Relaxed structures: Fm-3m Xe(100) on Fd-3m Ge(100)

4 cells of Xe(100) on 5 of Ge(100), with [01-1] along [01-3]; the film is strained by +3.4% and +3.4% in the plane and −4.0% along its normal. The learned potential PET-MAD placed the film on the substrate, for up to three pairs of terminations. DFT then relaxed up to 6 Å on each side of the interface, with the rest of the substrate held and the rest of the film rigid, and the same atoms of each slab alone.

The interface (Ge80H10Xe24), relaxed in r2SCAN+rVV10:
114
Lattice="4.0008 8.0016 0 -8.0016 4.0008 0 0 0 53.76" pbc="T T F"
H -2.807 2.016 6.65
H -1.188 2.007 6.655
H -6.807 6.016 6.65
H -5.189 6.008 6.655
H -2.807 6.016 6.65
H -1.188 6.008 6.655
H 1.194 6.016 6.65
H 2.812 6.008 6.655
H -2.807 10.017 6.65
H -1.188 10.009 6.655
Ge -3.996 2.009 7.595
Ge 0.005 2.009 7.595
Ge -3.996 6.01 7.595
Ge 0.005 6.01 7.595
Ge -3.996 10.011 7.595
Ge 0.003 0.008 8.972
Ge -3.997 4.009 8.972
Ge 0.003 4.009 8.972
Ge -3.997 8.01 8.972
Ge 0.003 8.01 8.972
Ge -5.998 4.005 10.381
Ge -1.997 4.005 10.381
Ge 2.004 4.005 10.381
Ge -1.997 8.006 10.381
Ge 2.004 8.006 10.381
Ge -1.999 2.005 11.802
Ge -6 6.005 11.802
Ge -1.999 6.005 11.802
Ge 2.001 6.005 11.802
Ge -2 10.006 11.802
Ge -4.001 2 13.219
Ge 0 2 13.219
Ge -4.001 6.001 13.219
Ge 0 6.001 13.219
Ge -4.001 10.002 13.219
Ge 0 0 14.633
Ge -4.001 4.001 14.633
Ge 0 4.001 14.633
Ge -4.001 8.002 14.633
Ge 0 8.002 14.633
Ge -6.001 4.001 16.048
Ge -2 4.001 16.048
Ge 2 4.001 16.048
Ge -2 8.002 16.048
Ge 2 8.002 16.048
Ge -2 2 17.462
Ge -6.001 6.001 17.462
Ge -2 6.001 17.462
Ge 2 6.001 17.462
Ge -2 10.002 17.462
Ge -4.001 2 18.877
Ge 0 2 18.877
Ge -4.001 6.001 18.877
Ge 0 6.001 18.877
Ge -4.001 10.002 18.877
Ge 0 0 20.291
Ge -4.001 4.001 20.291
Ge 0 4.001 20.291
Ge -4.001 8.002 20.291
Ge 0 8.002 20.291
Ge -6.001 4.001 21.706
Ge -2 4.001 21.706
Ge 2 4.001 21.706
Ge -2 8.002 21.706
Ge 2 8.002 21.706
Ge -2 2 23.12
Ge -6.001 6.001 23.12
Ge -2 6.001 23.12
Ge 2 6.001 23.12
Ge -2 10.002 23.12
Ge -0.005 2.071 24.532
Ge -4.012 5.929 24.527
Ge 0.003 9.932 24.526
Ge -3.99 10.055 24.527
Ge -0.002 6.014 24.588
Ge -4.001 7.99 25.846
Ge -4.074 3.896 25.945
Ge -7.924 4.094 25.943
Ge 0.009 4.026 26.055
Ge -0.022 7.992 26.058
Ge -2.096 3.91 27.432
Ge -5.919 7.879 27.424
Ge 2.032 8.126 27.444
Ge -2.091 8.154 27.437
Ge -5.998 4.008 27.475
Ge -4.969 10.012 28.199
Ge -3.019 6.034 28.263
Ge -1.067 2.054 28.702
Ge -5.463 5.971 28.999
Ge -2.583 10.066 29
Xe -3.546 2.759 31.711
Xe -1.719 6.778 31.788
Xe 2.182 4.771 31.969
Xe 0.255 0.602 32.206
Xe -4.658 5.687 34.95
Xe -0.738 3.717 35.008
Xe 1.236 7.698 35.034
Xe -2.667 9.647 34.986
Xe 0.279 0.691 37.965
Xe -3.722 2.692 37.965
Xe 2.279 4.692 37.965
Xe -1.722 6.692 37.965
Xe -0.721 3.692 40.903
Xe -4.722 5.692 40.903
Xe 1.279 7.693 40.903
Xe -2.722 9.693 40.903
Xe 0.286 0.662 43.898
Xe -3.715 2.663 43.898
Xe 2.286 4.663 43.898
Xe -1.715 6.663 43.898
Xe -0.74 3.694 46.968
Xe -4.741 5.694 46.968
Xe 1.26 7.695 46.968
Xe -2.741 9.695 46.968

The strained slab of Fm-3m Xe(100) alone (Xe24), relaxed in r2SCAN+rVV10:
24
Lattice="4.0008 8.0016 0 -8.0016 4.0008 0 0 0 28.8" pbc="T T F"
Xe 0.26 0.689 6.834
Xe 2.28 4.686 6.849
Xe -3.742 2.685 6.867
Xe -1.722 6.677 6.886
Xe -0.719 3.688 9.939
Xe -4.742 5.687 9.946
Xe 1.275 7.691 9.953
Xe -2.732 9.69 9.952
Xe 0.281 0.689 12.963
Xe -3.72 2.69 12.963
Xe 2.282 4.69 12.963
Xe -1.719 6.691 12.963
Xe -0.719 3.69 15.901
Xe -4.72 5.69 15.901
Xe 1.282 7.691 15.901
Xe -2.719 9.691 15.901
Xe 0.288 0.66 18.896
Xe -3.713 2.661 18.896
Xe 2.288 4.661 18.896
Xe -1.712 6.661 18.896
Xe -0.738 3.692 21.967
Xe -4.739 5.692 21.967
Xe 1.263 7.693 21.967
Xe -2.738 9.693 21.967
